Relaxed structures: R-3m Bi2GeTe4(0001) on P21/c TaON(100)

5 cells of Bi2GeTe4(0001) on 3 of TaON(100), with [10-10] along [011]; the film is strained by +0.4% and −4.3% in the plane and +2.6% along its normal. The learned potential PET-MAD placed the film on the substrate, for up to three pairs of terminations. DFT then relaxed up to 6 Å on each side of the interface, with the rest of the substrate held and the rest of the film rigid, and the same atoms of each slab alone.

The interface (20 Bi, 10 Ge, 48 N, 48 O, 48 Ta and 40 Te atoms), relaxed in r2SCAN+rVV10:
214
Lattice="5.0313 5.1739 0 -10.0627 5.1739 0 0 0 60.48" pbc="T T F"
O -3.683 2.797 6.639
O 1.349 2.797 6.639
O -8.894 5.383 6.64
O -3.862 5.383 6.64
O 1.169 5.383 6.64
O -3.683 7.971 6.639
Ta -4.674 3.987 7.785
Ta 0.358 3.987 7.785
Ta -7.905 6.575 7.782
Ta -2.874 6.575 7.782
Ta 2.158 6.575 7.782
Ta -4.674 9.161 7.785
N -1.252 2.757 8.375
N -6.296 5.346 8.372
N -1.265 5.346 8.372
N 3.767 5.346 8.372
N -6.283 7.931 8.375
N -1.252 7.931 8.375
N -3.812 2.645 9.127
N 1.22 2.645 9.127
N -8.768 5.233 9.126
N -3.737 5.233 9.126
N 1.295 5.233 9.126
N -3.812 7.819 9.127
Ta -0.277 1.399 9.741
Ta -7.27 3.986 9.739
Ta -2.238 3.986 9.739
Ta 2.793 3.986 9.739
Ta -5.309 6.573 9.741
Ta -0.277 6.573 9.741
O -1.636 2.288 10.867
O -5.911 4.876 10.866
O -0.88 4.875 10.866
O 4.152 4.875 10.866
O -6.667 7.462 10.867
O -1.636 7.462 10.867
O 0.857 1.373 11.52
O -3.372 3.96 11.519
O 1.659 3.96 11.519
O -4.174 6.547 11.52
O 0.858 6.547 11.52
O -3.372 9.134 11.519
Ta -2.74 2.242 12.624
Ta -4.807 4.829 12.624
Ta 0.225 4.829 12.624
Ta -7.772 7.416 12.624
Ta -2.74 7.416 12.624
Ta -4.807 10.003 12.624
N -1.29 0.995 13.355
N -6.257 3.582 13.355
N -1.226 3.582 13.355
N -6.321 6.169 13.355
N -1.29 6.169 13.355
N -6.257 8.756 13.355
N -3.805 3.473 13.914
N 1.226 3.473 13.914
N -8.773 6.06 13.914
N -3.742 6.06 13.914
N 1.29 6.06 13.914
N -3.805 8.647 13.914
Ta -0.225 2.226 14.646
Ta -7.322 4.813 14.646
Ta -2.291 4.813 14.646
Ta 2.74 4.813 14.646
Ta -5.256 7.4 14.646
Ta -0.225 7.4 14.646
O -0.864 0.496 15.77
O -1.652 3.083 15.77
O -5.895 5.67 15.77
O -0.864 5.67 15.77
O -6.683 8.257 15.77
O -1.652 8.257 15.77
O -4.168 2.208 16.387
O 0.864 2.208 16.387
O -8.411 4.795 16.387
O -3.379 4.795 16.387
O 1.652 4.795 16.387
O -4.168 7.382 16.387
Ta 0.225 0.478 17.512
Ta -2.74 3.065 17.512
Ta 2.291 3.065 17.512
Ta -4.807 5.652 17.512
Ta 0.225 5.652 17.512
Ta -2.74 8.239 17.512
N -1.29 1.818 18.243
N -6.257 4.405 18.243
N -1.226 4.405 18.243
N 3.805 4.405 18.243
N -6.321 6.992 18.243
N -1.29 6.992 18.243
N 1.29 1.709 18.802
N -3.805 4.296 18.802
N 1.226 4.296 18.802
N -3.742 6.883 18.802
N 1.29 6.883 18.802
N -3.805 9.47 18.802
Ta -5.256 3.049 19.533
Ta -0.225 3.049 19.533
Ta -7.322 5.636 19.533
Ta -2.291 5.636 19.533
Ta 2.74 5.636 19.533
Ta -5.256 8.223 19.533
O -0.852 1.317 20.645
O -6.691 3.907 20.647
O -1.664 3.906 20.643
O 3.371 3.907 20.646
O -5.888 6.496 20.648
O -0.854 6.495 20.646
O -4.155 3.019 21.29
O 0.878 3.02 21.285
O -8.422 5.605 21.287
O -3.394 5.607 21.289
O 1.643 5.608 21.291
O -4.155 8.194 21.288
Ta 0.266 1.301 22.405
Ta -2.785 3.891 22.41
Ta 2.257 3.888 22.408
Ta -4.769 6.479 22.411
Ta 0.268 6.479 22.409
Ta -2.783 9.065 22.41
N -1.293 2.645 23.012
N -6.262 5.236 23.029
N -1.228 5.236 23.012
N 3.805 5.232 23.034
N -6.311 7.827 23.033
N -1.281 7.825 23.03
N -3.745 2.544 23.786
N 1.291 2.545 23.759
N -8.837 5.132 23.77
N -3.809 5.131 23.777
N 1.233 5.131 23.774
N -3.74 7.718 23.771
Ta -2.156 1.325 24.366
Ta -5.395 3.916 24.382
Ta -0.348 3.915 24.35
Ta -7.197 6.505 24.372
Ta -2.167 6.501 24.362
Ta -5.38 9.091 24.393
O -1.03 2.412 25.467
O -6.506 5.002 25.492
O -1.448 4.99 25.479
O 3.597 5.013 25.513
O -6.104 7.584 25.504
O -1.119 7.599 25.511
Te -3.894 9.063 28.111
Te 2.071 2.89 28.153
Te -4.809 4.905 28.205
Te -1.941 1.852 28.301
Te -0.804 5.989 28.309
Bi 3.84 4.619 29.94
Bi -7.235 5.672 29.888
Bi -0.182 3.605 30.026
Bi -3.192 6.707 29.99
Bi -4.209 2.576 30.088
Te 0.504 1.196 32.095
Te 1.52 5.364 32.132
Te -5.564 7.428 32.103
Te -1.554 8.522 32.139
Te -2.522 4.39 32.15
Ge -1.842 1.988 33.798
Ge 2.183 3.023 33.798
Ge -4.861 5.092 33.798
Ge -0.836 6.127 33.798
Ge -3.855 9.231 33.798
Te -4.188 2.693 35.476
Te -0.163 3.728 35.476
Te 3.862 4.762 35.476
Te -7.207 5.797 35.476
Te -3.182 6.832 35.476
Bi 0.51 1.326 37.61
Bi -6.534 3.396 37.61
Bi -2.509 4.431 37.61
Bi 1.516 5.465 37.61
Bi -5.528 7.535 37.61
Te -1.833 2.046 39.392
Te 2.192 3.081 39.392
Te -4.852 5.151 39.392
Te -0.827 6.186 39.392
Te -3.846 9.29 39.392
Te -4.205 2.619 42.651
Te -0.18 3.654 42.651
Te 3.845 4.689 42.651
Te -7.224 5.724 42.651
Te -3.199 6.758 42.651
Bi 0.499 1.268 44.439
Bi -2.519 4.373 44.439
Bi 1.506 5.408 44.439
Bi -5.538 7.477 44.439
Bi -1.513 8.512 44.439
Te -1.849 1.971 46.574
Te 2.176 3.005 46.574
Te -4.868 5.075 46.574
Te -0.843 6.11 46.574
Te -3.862 9.214 46.574
Ge -4.19 2.678 48.255
Ge -0.165 3.712 48.255
Ge 3.86 4.747 48.255
Ge -7.209 5.782 48.255
Ge -3.184 6.817 48.255
Te 0.509 1.344 49.917
Te -6.535 3.414 49.917
Te -2.51 4.449 49.917
Te 1.516 5.483 49.917
Te -5.528 7.553 49.917
Bi -1.836 2.079 52.061
Bi 2.189 3.114 52.061
Bi -4.855 5.184 52.061
Bi -0.83 6.219 52.061
Bi -3.849 9.323 52.061
Te -4.177 2.81 53.84
Te -0.151 3.845 53.84
Te 3.874 4.879 53.84
Te -7.195 5.914 53.84
Te -3.17 6.949 53.84

The strained slab of R-3m Bi2GeTe4(0001) alone (20 Bi, 10 Ge and 40 Te atoms), relaxed in r2SCAN+rVV10:
70
Lattice="5.0313 5.1739 0 -10.0627 5.1739 0 0 0 40.32" pbc="T T F"
Te -1.866 1.846 7.344
Te 2.16 2.881 7.346
Te -4.885 4.95 7.348
Te -0.856 5.986 7.343
Te -3.878 9.089 7.346
Bi -4.203 2.576 9.127
Bi -0.18 3.613 9.127
Bi 3.846 4.647 9.127
Bi -7.223 5.68 9.127
Bi -3.195 6.714 9.126
Te 0.494 1.242 11.268
Te -2.525 4.344 11.27
Te 1.502 5.38 11.271
Te -5.543 7.449 11.268
Te -1.518 8.484 11.27
Ge -1.844 1.981 12.934
Ge 2.181 3.016 12.934
Ge -4.863 5.085 12.934
Ge -0.838 6.12 12.934
Ge -3.857 9.225 12.934
Te -4.191 2.686 14.613
Te -0.166 3.721 14.613
Te 3.86 4.756 14.613
Te -7.209 5.79 14.613
Te -3.184 6.825 14.613
Bi 0.508 1.319 16.746
Bi -6.536 3.389 16.746
Bi -2.511 4.424 16.746
Bi 1.514 5.459 16.746
Bi -5.53 7.528 16.746
Te -1.835 2.04 18.528
Te 2.19 3.075 18.528
Te -4.854 5.144 18.528
Te -0.829 6.179 18.528
Te -3.848 9.283 18.528
Te -4.207 2.612 21.788
Te -0.182 3.647 21.788
Te 3.843 4.682 21.788
Te -7.226 5.717 21.788
Te -3.201 6.752 21.788
Bi 0.497 1.262 23.576
Bi -2.522 4.366 23.576
Bi 1.504 5.401 23.576
Bi -5.54 7.47 23.576
Bi -1.515 8.505 23.576
Te -1.851 1.964 25.711
Te 2.174 2.999 25.711
Te -4.87 5.068 25.711
Te -0.845 6.103 25.711
Te -3.864 9.207 25.711
Ge -4.192 2.671 27.392
Ge -0.167 3.706 27.392
Ge 3.858 4.74 27.392
Ge -7.211 5.775 27.392
Ge -3.186 6.81 27.392
Te 0.507 1.337 29.053
Te -6.537 3.407 29.053
Te -2.512 4.442 29.053
Te 1.513 5.476 29.053
Te -5.53 7.546 29.053
Bi -1.838 2.073 31.198
Bi 2.187 3.107 31.198
Bi -4.857 5.177 31.198
Bi -0.832 6.212 31.198
Bi -3.851 9.316 31.198
Te -4.179 2.803 32.977
Te -0.154 3.838 32.977
Te 3.871 4.872 32.977
Te -7.198 5.907 32.977
Te -3.172 6.942 32.977
